Relaxed point defects in Al2HfO5 (Cmcm)

Each is one defect in a periodic cell, named by the atoms that it adds and removes. Nearby atoms may have rearranged, and its site needn't be the most stable one. Unless it was free, the lattice is the bulk crystal's, which may come from another functional.

One interstitial Fe atom (Al20FeHf10O50, charge -3, atomic moments summing to 1.3 μB), loosely relaxed in r2SCAN:
81
Lattice="0 -9.5151 0 0 0 10.2164 -9.086 -4.7576 0" pbc="T T T"
Al -7.535 -8.15 0.262
O -7.144 -12.353 0.549
O -3.698 -2.933 0.505
Al -8.972 -12.852 0.63
O -5.811 -7.67 0.558
Al -5.434 -3.58 0.65
Al -1.896 -3.427 0.599
O -1.779 -7.635 0.722
Al -2.985 -8.928 0.758
O -0.108 -2.848 0.752
Fe -5.222 -9.658 0.947
O -7.352 -9.805 0.962
O -5.405 -5.284 1.121
O -8.69 -5.052 1.198
O -1.92 -5.123 1.242
O -2.031 -10.043 1.799
O -8.972 -11.98 2.376
Hf -7.002 -11.157 2.438
Hf -3.768 -11.005 2.409
Hf -5.518 -6.78 2.47
Hf -1.773 -6.539 2.649
O -5.409 -2.931 2.594
Hf -0.303 -1.603 2.594
O -1.964 -2.833 2.664
O -7.449 -7.227 2.808
O -3.591 -7.318 2.869
O -5.469 -5.263 3.846
O -7.383 -9.837 3.879
O -3.713 -9.865 4.041
O -1.818 -5.159 4.043
O -0.054 -0.302 4.059
O -7.226 -12.403 4.424
Al -5.465 -3.576 4.403
Al -7.402 -8.107 4.498
O -5.524 -7.749 4.483
Al -1.961 -3.418 4.543
O -0.152 -2.862 4.536
Al -3.678 -8.167 4.636
O -1.734 -7.687 4.567
O -3.77 -2.932 4.607
Al -9.012 -12.93 4.747
Al -7.277 -10.723 5.469
Al -5.488 -6.069 5.452
Al -3.741 -10.788 5.584
O -7.275 -6.511 5.718
Al -1.835 -6.076 5.671
Al -0.11 -1.304 5.652
O -9.007 -11.305 5.792
O -3.717 -6.57 5.768
O -1.962 -1.743 5.791
O -5.55 -11.175 5.922
O -7.361 -9.07 6.166
O -5.54 -4.375 6.167
O -3.704 -9.107 6.329
O -1.899 -4.372 6.28
O -9.034 -13.882 6.351
O -0.075 -2.123 7.389
Hf -7.343 -7.664 7.541
O -1.843 -6.878 7.456
Hf -5.535 -2.99 7.615
Hf -0.076 -7.731 7.731
Hf -1.822 -3.005 7.668
Hf -3.633 -7.727 7.757
O -3.668 -2.246 7.789
O -7.357 -11.727 7.857
O -5.495 -6.967 7.859
O -7.584 -9.093 8.899
O -3.235 -9.167 9.107
O -1.763 -4.352 9.144
O -5.529 -4.335 9.099
O -0.142 -9.059 9.177
O -5.51 -10.991 9.297
O -7.486 -6.535 9.413
O -3.612 -6.427 9.436
Al -3.695 -10.926 9.509
O -1.781 -1.817 9.538
Al -7.337 -10.793 9.551
O -0.087 -6.535 9.607
Al -5.453 -6.108 9.66
Al -1.892 -6.01 9.868
Al -0.056 -1.178 9.876

One interstitial Fe atom (Al20FeHf10O50, charge -1, atomic moments summing to 1.1 μB), loosely relaxed in r2SCAN:
81
Lattice="0 -9.5151 0 0 0 10.2164 -9.086 -4.7576 0" pbc="T T T"
Al -9.077 -12.962 0.433
Al -7.307 -8.277 0.388
O -7.304 -12.482 0.545
Al -3.603 -8.233 0.523
Al -5.455 -3.551 0.494
Al -1.813 -3.438 0.473
O -3.603 -2.968 0.549
O -5.497 -7.769 0.576
O -1.766 -7.683 0.648
O -9.08 -7.684 0.68
O -7.39 -9.932 1.05
O -3.506 -9.933 1.089
O -5.492 -5.28 1.086
O -9.081 -5.112 1.154
O -1.786 -5.114 1.156
O -5.456 -3.033 2.274
O -3.589 -7.364 2.446
Hf -7.046 -11.305 2.479
Hf -3.865 -11.311 2.495
Hf -5.456 -6.626 2.531
Hf -1.757 -6.518 2.561
Hf -0.07 -1.75 2.576
O -9.03 -12.079 2.696
O -7.324 -7.326 2.733
O -1.876 -2.582 2.651
Fe -5.452 -9.676 3.586
O -7.338 -9.815 3.917
O -3.571 -9.809 3.949
O -5.418 -5.201 3.947
O -1.85 -5.113 3.955
O -0.02 -0.346 3.957
Al -9.034 -12.899 4.536
O -7.186 -12.422 4.476
O -5.404 -7.745 4.5
O -1.803 -7.649 4.497
Al -1.888 -3.394 4.549
O -3.719 -2.903 4.472
O -0.071 -2.893 4.521
Al -7.37 -8.109 4.596
Al -5.452 -3.499 4.611
Al -3.546 -8.151 4.709
Al -7.247 -10.784 5.562
Al -3.665 -10.789 5.583
Al -5.44 -6.041 5.59
Al -1.8 -6.02 5.609
Al -0.043 -1.268 5.61
O -9.043 -11.281 5.724
O -7.247 -6.537 5.709
O -1.89 -1.765 5.74
O -3.643 -6.543 5.76
O -5.451 -11.261 5.892
O -9.06 -13.842 6.219
O -7.287 -9.094 6.213
O -1.866 -4.33 6.231
O -3.612 -9.113 6.288
O -5.45 -4.36 6.26
O -1.815 -6.867 7.546
O -0.007 -2.111 7.49
Hf -7.287 -7.711 7.612
Hf -0.006 -7.719 7.628
Hf -1.813 -2.963 7.641
O -7.28 -11.66 7.725
Hf -3.62 -7.713 7.689
O -5.453 -6.89 7.693
Hf -5.449 -2.958 7.692
O -3.62 -2.138 7.758
O -7.313 -9.148 8.969
O -0.021 -9.138 9.024
O -5.455 -4.415 9.046
O -1.781 -4.371 9.044
O -3.603 -9.124 9.052
O -7.321 -6.595 9.524
O -0.042 -6.566 9.516
O -1.751 -1.814 9.545
O -5.454 -11.319 9.566
O -3.604 -6.581 9.582
Al -7.292 -10.854 9.659
Al -3.61 -10.84 9.689
Al -5.467 -6.122 9.681
Al -9.084 -6.028 9.774
Al -1.804 -6.033 9.765

One interstitial Fe atom (Al20FeHf10O50, charge +1, atomic moments summing to 2.9 μB), loosely relaxed in r2SCAN:
81
Lattice="0 -9.5151 0 0 0 10.2164 -9.086 -4.7576 0" pbc="T T T"
Al -7.302 -8.219 0.378
Al -0.035 -8.212 0.407
Al -3.62 -8.158 0.523
Al -5.467 -3.458 0.486
Al -1.791 -3.415 0.529
O -7.335 -12.444 0.613
O -3.627 -2.926 0.612
O -9.048 -7.687 0.656
O -5.513 -7.73 0.654
O -1.792 -7.691 0.668
O -7.193 -9.88 1.145
O -5.509 -5.158 1.092
O -9.069 -5.107 1.146
O -3.795 -9.868 1.21
O -1.79 -5.108 1.194
O -5.463 -12.343 2.42
O -3.651 -7.309 2.401
Hf -7.244 -11.408 2.506
Hf -3.681 -11.414 2.533
Hf -5.47 -6.467 2.541
O -1.813 -2.612 2.48
Fe -5.455 -9.412 2.562
Hf -1.827 -6.508 2.594
Hf -0.019 -1.738 2.564
O -7.289 -7.308 2.712
O -0.021 -7.343 2.712
O -7.124 -9.862 3.866
O -3.749 -9.873 3.924
O -5.425 -5.135 3.985
O -1.873 -5.128 4.006
O -0.043 -0.363 3.966
O -7.218 -12.435 4.447
O -5.418 -7.746 4.393
O -3.668 -2.925 4.443
O -1.876 -7.694 4.496
O -0.049 -2.933 4.495
Al -0.014 -8.171 4.579
Al -7.297 -8.147 4.569
Al -3.64 -8.205 4.709
Al -5.455 -3.477 4.677
Al -1.837 -3.454 4.678
Al -7.247 -10.785 5.53
Al -3.665 -10.797 5.578
Al -5.453 -6.035 5.607
Al -0.029 -1.288 5.618
O -9.056 -11.299 5.696
O -7.241 -6.561 5.714
Al -1.844 -6.059 5.654
O -1.882 -1.792 5.743
O -5.451 -11.317 5.781
O -3.69 -6.574 5.777
O -9.066 -13.856 6.234
O -7.281 -9.112 6.19
O -3.654 -9.141 6.294
O -5.458 -4.361 6.293
O -1.868 -4.357 6.303
O -1.827 -6.883 7.532
O -0.014 -2.116 7.547
Hf -7.289 -7.726 7.608
Hf -0.003 -7.709 7.624
O -7.278 -11.627 7.737
Hf -3.634 -7.728 7.696
O -5.461 -6.898 7.719
Hf -1.832 -2.953 7.695
Hf -5.461 -2.945 7.69
O -3.643 -2.105 7.767
O -7.326 -9.139 9.007
O -0.028 -9.124 9.019
O -3.592 -9.109 9.117
O -5.463 -4.359 9.055
O -1.804 -4.343 9.099
O -7.298 -6.568 9.521
O -5.474 -11.317 9.601
O -3.624 -6.557 9.594
O -0.045 -6.55 9.554
O -1.789 -1.781 9.611
Al -7.291 -10.829 9.666
Al -3.651 -10.817 9.708
Al -5.477 -6.057 9.674
Al -9.081 -6.027 9.748
Al -1.818 -6.007 9.798

One interstitial Fe atom (Al20FeHf10O50, charge +3, atomic moments summing to 4.8 μB), loosely relaxed in r2SCAN:
81
Lattice="0 -9.5151 0 0 0 10.2164 -9.086 -4.7576 0" pbc="T T T"
Al -7.288 -8.242 0.394
Al -0.058 -8.241 0.377
Al -5.471 -3.399 0.462
Al -1.767 -3.438 0.509
O -7.344 -12.454 0.619
Al -3.636 -8.16 0.553
O -9.015 -7.705 0.628
O -1.821 -7.707 0.642
O -3.626 -2.922 0.619
O -5.535 -7.929 0.966
O -5.502 -5.128 1.033
O -9.056 -5.128 1.121
O -7.179 -9.913 1.204
O -1.792 -5.128 1.18
O -3.862 -9.882 1.303
O -5.465 -12.192 2.442
O -3.672 -7.271 2.402
O -1.763 -2.674 2.444
Hf -7.345 -11.484 2.504
Hf -3.582 -1.976 2.537
Hf -0.002 -1.737 2.546
Fe -5.442 -9.207 2.575
Hf -1.846 -6.504 2.59
Hf -5.465 -6.316 2.556
O -0.074 -7.423 2.705
O -7.261 -7.25 2.749
O -7.022 -9.883 3.775
O -3.808 -9.904 3.859
O -1.876 -5.141 4.008
O -0.056 -0.38 3.961
O -5.423 -5.116 4.074
O -5.398 -7.918 4.151
O -7.24 -12.429 4.444
O -3.638 -2.927 4.442
Al -7.291 -8.135 4.545
O -1.898 -7.71 4.502
O -0.031 -2.952 4.497
Al -0.048 -8.195 4.595
Al -3.64 -8.215 4.694
Al -1.807 -3.482 4.709
Al -5.454 -3.424 4.702
Al -7.26 -10.805 5.546
Al -3.645 -10.815 5.585
Al -1.867 -6.076 5.649
Al -0.016 -1.297 5.599
O -9.079 -11.306 5.685
O -7.181 -6.588 5.693
O -3.757 -6.613 5.745
O -1.856 -1.804 5.749
O -5.445 -11.29 5.753
Al -5.456 -5.918 5.781
O -7.265 -9.115 6.136
O -9.051 -13.876 6.234
O -3.671 -9.153 6.264
O -1.882 -4.38 6.318
O -5.456 -4.258 6.338
Hf -7.269 -7.765 7.601
Hf -0.013 -7.716 7.617
O -9.061 -6.905 7.611
O -1.867 -6.915 7.552
Hf -5.462 -12.33 7.686
O -7.307 -11.567 7.694
Hf -3.654 -7.768 7.698
O -5.46 -6.815 7.669
Hf -1.826 -2.961 7.702
O -3.618 -2.046 7.759
O -9.078 -13.905 8.998
O -7.279 -9.15 9.029
O -5.467 -4.251 9.018
O -1.837 -4.366 9.09
O -3.639 -9.113 9.164
Al -5.47 -5.917 9.54
O -5.482 -11.284 9.613
O -7.188 -6.612 9.559
O -3.724 -6.589 9.621
O -0.051 -6.565 9.554
O -1.786 -1.792 9.622
Al -7.31 -10.837 9.673
Al -3.641 -10.829 9.703
Al -9.049 -6.059 9.717
Al -1.841 -6.033 9.785
